Relaxed structures from a DFT study of H at the coincidence interface of Mo(110) with N-terminated wurtzite AlN(000-1)

They can include metastable forms and reference structures, such as a clean host or a free molecule. Learned potentials proposed many of the starting structures, and made any amorphous part.

A slab (Al40HMo72N40, net moment 5.3 μB), relaxed in r2SCAN with the first 32 atoms held:
153
Lattice="-2.7286 7.7175 0 -10.9142 0 0 0 0 34.56" pbc="T T F"
N -8.164 2.907 13.831
N -2.707 2.907 13.831
N -10.884 4.419 13.782
N -5.427 4.419 13.782
N -8.126 5.993 13.817
N -2.669 5.993 13.817
N -10.852 7.528 13.809
N -5.396 7.528 13.809
N -10.875 1.337 13.861
N -5.418 1.337 13.861
Al -9.093 4.477 14.441
Al -3.636 4.477 14.441
Al -11.752 5.965 14.443
Al -6.295 5.965 14.443
Al -9.059 1.349 14.467
Al -3.602 1.349 14.467
Al -11.819 2.879 14.457
Al -6.362 2.879 14.457
Al -9.062 7.506 14.5
Al -3.604 7.506 14.5
Mo -10.664 1.088 16.959
Mo -5.207 1.088 16.959
Mo -9.786 6.134 17.048
Mo -4.329 6.134 17.048
Mo -7.94 1.014 17.072
Mo -2.483 1.014 17.072
Mo -8.805 3.602 17.067
Mo -3.348 3.602 17.067
Mo -11.526 3.683 17.09
Mo -6.069 3.683 17.09
Mo -12.526 6.201 17.091
Mo -7.07 6.201 17.091
H -9.083 4.44 5.383
N -9.077 4.441 6.405
N -11.801 2.902 6.506
N -6.358 2.896 6.509
N -9.079 7.523 6.503
N -3.624 7.526 6.501
N -9.085 1.361 6.624
N -3.626 1.354 6.621
N -3.619 4.442 6.627
N -11.797 5.982 6.631
N -6.354 5.976 6.629
Al -10.95 1.353 6.902
Al -5.494 1.351 6.903
Al -8.1 2.916 6.957
Al -2.626 2.897 6.957
Al -10.893 4.378 6.962
Al -5.456 4.373 6.967
Al -8.198 6.029 6.953
Al -2.725 6.046 6.958
Al -10.816 7.536 6.959
Al -5.363 7.525 6.955
N -10.861 1.353 8.89
N -5.404 1.352 8.891
N -8.166 2.905 8.89
N -2.7 2.895 8.902
N -10.85 4.454 8.894
N -5.408 4.451 8.909
N -8.142 5.956 8.883
N -2.675 5.967 8.898
N -10.885 7.534 8.902
N -5.431 7.53 8.9
Al -9.079 1.359 9.439
Al -3.623 1.354 9.441
Al -11.789 2.892 9.394
Al -6.342 2.886 9.395
Al -3.607 4.439 9.444
Al -11.789 5.985 9.437
Al -6.343 5.986 9.437
Al -9.058 7.526 9.389
Al -3.604 7.53 9.393
Al -9.063 4.439 9.464
N -11.808 2.886 11.343
N -6.354 2.884 11.344
N -9.068 7.525 11.331
N -3.612 7.527 11.333
N -9.076 1.355 11.367
N -3.62 1.354 11.369
N -9.072 4.445 11.367
N -3.615 4.445 11.359
N -11.798 5.986 11.352
N -6.344 5.986 11.352
Al -10.883 1.345 11.899
Al -5.427 1.344 11.899
Al -8.155 2.899 11.907
Al -2.698 2.901 11.902
Al -10.888 4.431 11.884
Al -5.431 4.43 11.879
Al -8.146 5.994 11.9
Al -2.689 5.992 11.895
Al -10.866 7.529 11.892
Al -5.41 7.528 11.893
Mo -9.752 2.329 19.231
Mo -7.005 2.326 19.226
Mo -4.294 2.329 19.231
Mo -1.548 2.326 19.226
Mo -7.94 4.907 19.246
Mo -2.482 4.907 19.246
Mo -11.582 7.489 19.214
Mo -8.84 7.492 19.232
Mo -6.125 7.489 19.214
Mo -3.383 7.492 19.231
Mo -10.651 4.918 19.253
Mo -5.194 4.918 19.253
Mo -10.658 1.05 21.461
Mo -5.201 1.05 21.461
Mo -7.93 1.052 21.461
Mo -2.473 1.052 21.461
Mo -11.569 3.624 21.466
Mo -8.837 3.618 21.464
Mo -6.112 3.624 21.466
Mo -3.38 3.618 21.464
Mo -12.481 6.197 21.467
Mo -9.754 6.201 21.463
Mo -7.024 6.197 21.467
Mo -4.297 6.201 21.463
Mo -9.748 2.339 23.698
Mo -7.021 2.336 23.695
Mo -4.291 2.339 23.698
Mo -1.564 2.336 23.695
Mo -10.659 4.907 23.699
Mo -7.932 4.913 23.697
Mo -5.202 4.907 23.699
Mo -2.475 4.913 23.697
Mo -11.569 7.484 23.696
Mo -8.842 7.483 23.696
Mo -6.112 7.484 23.696
Mo -3.385 7.483 23.696
Mo -10.66 1.052 25.938
Mo -7.931 1.051 25.939
Mo -5.203 1.052 25.938
Mo -2.474 1.051 25.939
Mo -11.569 3.626 25.938
Mo -8.84 3.622 25.938
Mo -6.112 3.626 25.938
Mo -3.383 3.622 25.938
Mo -12.479 6.196 25.937
Mo -9.75 6.197 25.939
Mo -7.022 6.196 25.937
Mo -4.293 6.197 25.939
Mo -9.751 2.34 28.063
Mo -7.021 2.338 28.063
Mo -4.293 2.34 28.063
Mo -1.564 2.338 28.063
Mo -10.659 4.909 28.063
Mo -7.931 4.911 28.064
Mo -5.202 4.909 28.063
Mo -2.474 4.911 28.064
Mo -11.57 7.483 28.063
Mo -8.84 7.481 28.063
Mo -6.113 7.483 28.063
Mo -3.383 7.481 28.063

A slab (Al40HMo72N40, net moment 5.3 μB), relaxed in r2SCAN with the first 32 atoms held:
153
Lattice="-2.7286 7.7175 0 -10.9142 0 0 0 0 34.56" pbc="T T F"
N -8.164 2.907 13.831
N -2.707 2.907 13.831
N -10.884 4.419 13.782
N -5.427 4.419 13.782
N -8.126 5.993 13.817
N -2.669 5.993 13.817
N -10.852 7.528 13.809
N -5.396 7.528 13.809
N -10.875 1.337 13.861
N -5.418 1.337 13.861
Al -9.093 4.477 14.441
Al -3.636 4.477 14.441
Al -11.752 5.965 14.443
Al -6.295 5.965 14.443
Al -9.059 1.349 14.467
Al -3.602 1.349 14.467
Al -11.819 2.879 14.457
Al -6.362 2.879 14.457
Al -9.062 7.506 14.5
Al -3.604 7.506 14.5
Mo -10.664 1.088 16.959
Mo -5.207 1.088 16.959
Mo -9.786 6.134 17.048
Mo -4.329 6.134 17.048
Mo -7.94 1.014 17.072
Mo -2.483 1.014 17.072
Mo -8.805 3.602 17.067
Mo -3.348 3.602 17.067
Mo -11.526 3.683 17.09
Mo -6.069 3.683 17.09
Mo -12.526 6.201 17.091
Mo -7.07 6.201 17.091
H -11.808 2.896 5.384
N -11.806 2.895 6.406
N -9.089 4.433 6.51
N -3.616 4.438 6.511
N -9.08 7.524 6.503
N -3.625 7.532 6.504
N -9.083 1.354 6.627
N -3.614 1.357 6.626
N -6.348 2.891 6.628
N -11.813 5.976 6.629
N -6.357 5.977 6.627
Al -8.224 5.977 6.902
Al -2.765 5.989 6.905
Al -10.927 1.307 6.955
Al -5.454 1.288 6.96
Al -8.186 2.956 6.966
Al -2.707 2.959 6.961
Al -10.83 4.419 6.961
Al -5.356 4.435 6.961
Al -10.82 7.524 6.957
Al -5.362 7.523 6.959
N -10.87 1.379 8.885
N -5.403 1.368 8.9
N -8.137 2.877 8.906
N -2.665 2.879 8.891
N -10.895 4.426 8.895
N -5.43 4.436 8.907
N -8.136 5.981 8.89
N -2.675 5.985 8.891
N -10.888 7.525 8.902
N -5.43 7.526 8.903
Al -9.075 1.349 9.445
Al -3.606 1.355 9.446
Al -6.34 2.891 9.449
Al -9.068 4.442 9.392
Al -3.6 4.441 9.391
Al -11.805 5.979 9.433
Al -6.351 5.983 9.436
Al -9.061 7.524 9.394
Al -3.602 7.529 9.39
Al -11.796 2.891 9.468
N -9.075 4.442 11.335
N -3.615 4.442 11.334
N -9.069 7.529 11.333
N -3.611 7.531 11.332
N -9.081 1.352 11.368
N -3.62 1.355 11.368
N -11.809 2.882 11.376
N -6.352 2.882 11.368
N -11.797 5.984 11.352
N -6.341 5.986 11.354
Al -10.882 1.338 11.916
Al -5.425 1.34 11.91
Al -8.163 2.903 11.902
Al -2.707 2.905 11.908
Al -10.881 4.435 11.883
Al -5.424 4.434 11.879
Al -8.148 5.988 11.886
Al -2.691 5.988 11.884
Al -10.867 7.527 11.893
Al -5.41 7.527 11.893
Mo -9.751 2.329 19.231
Mo -7.005 2.326 19.226
Mo -4.294 2.329 19.231
Mo -1.548 2.326 19.226
Mo -7.939 4.907 19.246
Mo -2.482 4.907 19.246
Mo -11.582 7.489 19.214
Mo -8.84 7.492 19.232
Mo -6.125 7.489 19.214
Mo -3.383 7.492 19.231
Mo -10.651 4.918 19.254
Mo -5.194 4.918 19.253
Mo -10.658 1.05 21.461
Mo -5.201 1.05 21.461
Mo -7.93 1.052 21.461
Mo -2.473 1.052 21.461
Mo -11.569 3.624 21.466
Mo -8.837 3.618 21.464
Mo -6.112 3.624 21.466
Mo -3.38 3.618 21.464
Mo -12.481 6.197 21.467
Mo -9.754 6.201 21.463
Mo -7.024 6.197 21.467
Mo -4.296 6.201 21.463
Mo -9.748 2.339 23.698
Mo -7.021 2.336 23.695
Mo -4.291 2.339 23.698
Mo -1.564 2.336 23.695
Mo -10.659 4.908 23.699
Mo -7.932 4.913 23.697
Mo -5.202 4.908 23.699
Mo -2.474 4.913 23.697
Mo -11.569 7.484 23.696
Mo -8.842 7.484 23.696
Mo -6.112 7.484 23.696
Mo -3.385 7.484 23.696
Mo -10.66 1.052 25.938
Mo -7.931 1.051 25.939
Mo -5.203 1.052 25.938
Mo -2.474 1.051 25.939
Mo -11.569 3.626 25.938
Mo -8.84 3.622 25.938
Mo -6.112 3.626 25.938
Mo -3.383 3.622 25.938
Mo -12.479 6.196 25.937
Mo -9.75 6.197 25.939
Mo -7.022 6.196 25.937
Mo -4.293 6.197 25.939
Mo -9.751 2.34 28.063
Mo -7.021 2.338 28.063
Mo -4.293 2.34 28.063
Mo -1.564 2.338 28.063
Mo -10.659 4.909 28.063
Mo -7.931 4.911 28.064
Mo -5.202 4.909 28.063
Mo -2.474 4.911 28.064
Mo -11.57 7.483 28.063
Mo -8.84 7.481 28.063
Mo -6.113 7.483 28.063
Mo -3.383 7.481 28.063

A slab (Al40HMo72N40, net moment 6.3 μB), relaxed in r2SCAN with the first 32 atoms held:
153
Lattice="-2.7286 7.7175 0 -10.9142 0 0 0 0 34.56" pbc="T T F"
N -8.164 2.907 13.831
N -2.707 2.907 13.831
N -10.884 4.419 13.782
N -5.427 4.419 13.782
N -8.126 5.993 13.817
N -2.669 5.993 13.817
N -10.852 7.528 13.809
N -5.396 7.528 13.809
N -10.875 1.337 13.861
N -5.418 1.337 13.861
Al -9.093 4.477 14.441
Al -3.636 4.477 14.441
Al -11.752 5.965 14.443
Al -6.295 5.965 14.443
Al -9.059 1.349 14.467
Al -3.602 1.349 14.467
Al -11.819 2.879 14.457
Al -6.362 2.879 14.457
Al -9.062 7.506 14.5
Al -3.604 7.506 14.5
Mo -10.664 1.088 16.959
Mo -5.207 1.088 16.959
Mo -9.786 6.134 17.048
Mo -4.329 6.134 17.048
Mo -7.94 1.014 17.072
Mo -2.483 1.014 17.072
Mo -8.805 3.602 17.067
Mo -3.348 3.602 17.067
Mo -11.526 3.683 17.09
Mo -6.069 3.683 17.09
Mo -12.526 6.201 17.091
Mo -7.07 6.201 17.091
N -11.808 2.896 6.503
N -6.351 2.896 6.503
N -9.079 7.529 6.5
N -3.622 7.528 6.5
N -9.083 1.353 6.619
N -3.626 1.353 6.619
N -9.078 4.442 6.627
N -3.621 4.442 6.627
N -11.805 5.981 6.627
N -6.347 5.981 6.627
Al -10.946 1.353 6.898
Al -5.489 1.353 6.898
Al -8.089 2.896 6.956
Al -2.632 2.896 6.956
Al -10.915 4.377 6.964
Al -5.458 4.377 6.963
Al -8.185 6.047 6.956
Al -2.728 6.046 6.956
Al -10.817 7.528 6.953
Al -5.36 7.528 6.953
N -10.861 1.353 8.888
N -5.404 1.353 8.887
N -8.158 2.893 8.901
N -2.701 2.893 8.902
N -10.865 4.452 8.907
N -5.407 4.452 8.907
N -8.134 5.968 8.897
N -2.677 5.968 8.897
N -10.886 7.531 8.899
N -5.429 7.531 8.899
Al -9.08 1.353 9.441
Al -3.624 1.353 9.441
Al -11.793 2.887 9.399
Al -6.336 2.887 9.399
Al -9.064 4.439 9.443
Al -3.607 4.439 9.443
Al -11.794 5.987 9.441
Al -6.337 5.987 9.441
Al -9.06 7.531 9.393
Al -3.604 7.531 9.393
N -11.809 2.884 11.345
N -6.352 2.884 11.345
N -9.069 7.527 11.333
N -3.612 7.527 11.333
N -9.077 1.354 11.368
N -3.62 1.354 11.368
N -9.072 4.445 11.358
N -3.615 4.445 11.358
N -11.799 5.987 11.354
N -6.342 5.986 11.354
Al -10.883 1.344 11.901
Al -5.426 1.344 11.902
Al -8.156 2.901 11.903
Al -2.699 2.9 11.903
Al -10.887 4.43 11.88
Al -5.43 4.431 11.881
Al -8.147 5.992 11.896
Al -2.69 5.992 11.896
Al -10.867 7.529 11.895
Al -5.41 7.529 11.895
Mo -9.751 2.328 19.231
Mo -7.006 2.326 19.227
Mo -4.295 2.329 19.231
Mo -1.548 2.326 19.226
Mo -7.94 4.907 19.246
Mo -2.483 4.907 19.246
Mo -11.582 7.488 19.214
Mo -8.841 7.492 19.232
Mo -6.126 7.489 19.214
Mo -3.383 7.492 19.231
Mo -10.651 4.917 19.254
Mo -5.194 4.918 19.254
Mo -10.658 1.05 21.462
Mo -5.202 1.05 21.461
Mo -7.93 1.052 21.462
Mo -2.474 1.052 21.461
Mo -11.568 3.624 21.467
Mo -8.837 3.617 21.465
Mo -6.112 3.623 21.466
Mo -3.381 3.618 21.464
Mo -12.481 6.197 21.467
Mo -9.754 6.2 21.464
Mo -7.024 6.196 21.468
Mo -4.296 6.201 21.462
Mo -9.748 2.338 23.7
Mo -7.022 2.337 23.697
Mo -4.292 2.339 23.697
Mo -1.564 2.335 23.695
Mo -10.66 4.908 23.699
Mo -7.93 4.913 23.698
Mo -5.202 4.905 23.7
Mo -2.475 4.913 23.696
Mo -11.569 7.483 23.697
Mo -8.842 7.483 23.696
Mo -6.112 7.482 23.694
Mo -3.385 7.483 23.694
Mo -10.669 1.048 25.935
Mo -5.201 1.049 25.932
Mo -7.928 1.053 25.946
Mo -2.474 1.05 25.936
Mo -11.572 3.627 25.938
Mo -8.843 3.623 25.944
Mo -6.111 3.624 25.945
Mo -3.382 3.621 25.938
Mo -12.478 6.197 25.934
Mo -9.748 6.199 25.937
Mo -7.024 6.202 25.932
Mo -4.293 6.196 25.938
Mo -6.999 2.327 28.079
Mo -4.296 2.338 28.065
Mo -1.557 2.343 28.069
Mo -9.769 2.353 28.087
Mo -10.686 4.928 28.063
Mo -7.945 4.916 28.088
Mo -5.191 4.901 28.06
Mo -2.481 4.913 28.067
Mo -11.567 7.484 28.06
Mo -8.844 7.475 28.073
Mo -6.121 7.477 28.054
Mo -3.383 7.492 28.06
H -8.303 3.245 29.171

A slab (Al40Mo72N40, net moment 6.3 μB), relaxed in r2SCAN with the first 32 atoms held:
152
Lattice="-2.7286 7.7175 0 -10.9142 0 0 0 0 34.56" pbc="T T F"
N -8.164 2.907 13.831
N -2.707 2.907 13.831
N -10.884 4.419 13.782
N -5.427 4.419 13.782
N -8.126 5.993 13.817
N -2.669 5.993 13.817
N -10.852 7.528 13.809
N -5.396 7.528 13.809
N -10.875 1.337 13.861
N -5.418 1.337 13.861
Al -9.093 4.477 14.441
Al -3.636 4.477 14.441
Al -11.752 5.965 14.443
Al -6.295 5.965 14.443
Al -9.059 1.349 14.467
Al -3.602 1.349 14.467
Al -11.819 2.879 14.457
Al -6.362 2.879 14.457
Al -9.062 7.506 14.5
Al -3.604 7.506 14.5
Mo -10.664 1.088 16.959
Mo -5.207 1.088 16.959
Mo -9.786 6.134 17.048
Mo -4.329 6.134 17.048
Mo -7.94 1.014 17.072
Mo -2.483 1.014 17.072
Mo -8.805 3.602 17.067
Mo -3.348 3.602 17.067
Mo -11.526 3.683 17.09
Mo -6.069 3.683 17.09
Mo -12.526 6.201 17.091
Mo -7.07 6.201 17.091
N -9.081 4.438 6.507
N -3.624 4.438 6.507
N -9.08 7.525 6.5
N -3.622 7.524 6.501
N -9.077 1.354 6.623
N -3.62 1.354 6.623
N -11.807 2.892 6.626
N -6.35 2.892 6.626
N -11.812 5.981 6.624
N -6.355 5.981 6.624
Al -8.219 5.982 6.899
Al -2.762 5.982 6.899
Al -10.914 1.288 6.957
Al -5.457 1.289 6.956
Al -8.187 2.957 6.961
Al -2.73 2.957 6.962
Al -10.819 4.438 6.959
Al -5.362 4.437 6.959
Al -10.817 7.526 6.953
Al -5.36 7.526 6.954
N -10.862 1.367 8.898
N -5.405 1.367 8.898
N -8.136 2.878 8.904
N -2.679 2.878 8.904
N -10.889 4.437 8.906
N -5.431 4.437 8.906
N -8.134 5.983 8.888
N -2.676 5.983 8.888
N -10.886 7.527 8.899
N -5.429 7.527 8.9
Al -9.068 1.35 9.449
Al -3.611 1.35 9.449
Al -11.797 2.891 9.447
Al -6.34 2.891 9.447
Al -9.061 4.444 9.395
Al -3.604 4.444 9.395
Al -11.808 5.984 9.435
Al -6.351 5.984 9.435
Al -9.061 7.523 9.394
Al -3.604 7.523 9.394
N -9.073 4.443 11.336
N -3.616 4.443 11.336
N -9.069 7.529 11.333
N -3.612 7.529 11.333
N -9.079 1.353 11.37
N -3.622 1.353 11.37
N -11.809 2.882 11.367
N -6.351 2.882 11.367
N -11.798 5.986 11.353
N -6.341 5.986 11.353
Al -10.883 1.34 11.911
Al -5.426 1.34 11.912
Al -8.162 2.904 11.904
Al -2.705 2.904 11.904
Al -10.881 4.434 11.88
Al -5.424 4.434 11.88
Al -8.148 5.988 11.887
Al -2.691 5.988 11.887
Al -10.867 7.527 11.895
Al -5.41 7.527 11.895
Mo -9.751 2.329 19.231
Mo -7.005 2.326 19.226
Mo -4.294 2.329 19.231
Mo -1.548 2.326 19.226
Mo -7.939 4.907 19.246
Mo -2.482 4.907 19.246
Mo -11.582 7.489 19.214
Mo -8.84 7.492 19.232
Mo -6.125 7.489 19.214
Mo -3.383 7.492 19.231
Mo -10.651 4.918 19.254
Mo -5.194 4.918 19.253
Mo -10.658 1.049 21.461
Mo -5.201 1.049 21.461
Mo -7.93 1.052 21.461
Mo -2.473 1.052 21.461
Mo -11.569 3.624 21.466
Mo -8.837 3.618 21.464
Mo -6.112 3.624 21.466
Mo -3.38 3.618 21.464
Mo -12.481 6.197 21.467
Mo -9.754 6.201 21.463
Mo -7.024 6.197 21.467
Mo -4.297 6.201 21.463
Mo -9.748 2.339 23.697
Mo -7.021 2.336 23.695
Mo -4.291 2.339 23.697
Mo -1.564 2.336 23.695
Mo -10.659 4.907 23.699
Mo -7.932 4.913 23.697
Mo -5.202 4.907 23.699
Mo -2.474 4.913 23.697
Mo -11.569 7.484 23.696
Mo -8.842 7.483 23.696
Mo -6.112 7.484 23.696
Mo -3.385 7.484 23.696
Mo -10.66 1.052 25.938
Mo -7.931 1.051 25.939
Mo -5.203 1.052 25.938
Mo -2.474 1.051 25.939
Mo -11.569 3.626 25.938
Mo -8.84 3.622 25.938
Mo -6.112 3.626 25.938
Mo -3.383 3.622 25.938
Mo -12.479 6.196 25.937
Mo -9.75 6.197 25.938
Mo -7.022 6.196 25.937
Mo -4.293 6.197 25.938
Mo -9.751 2.34 28.063
Mo -7.021 2.338 28.063
Mo -4.294 2.34 28.063
Mo -1.564 2.338 28.063
Mo -10.659 4.909 28.063
Mo -7.931 4.911 28.064
Mo -5.202 4.909 28.063
Mo -2.474 4.911 28.064
Mo -11.57 7.483 28.063
Mo -8.84 7.481 28.063
Mo -6.113 7.483 28.063
Mo -3.383 7.481 28.063
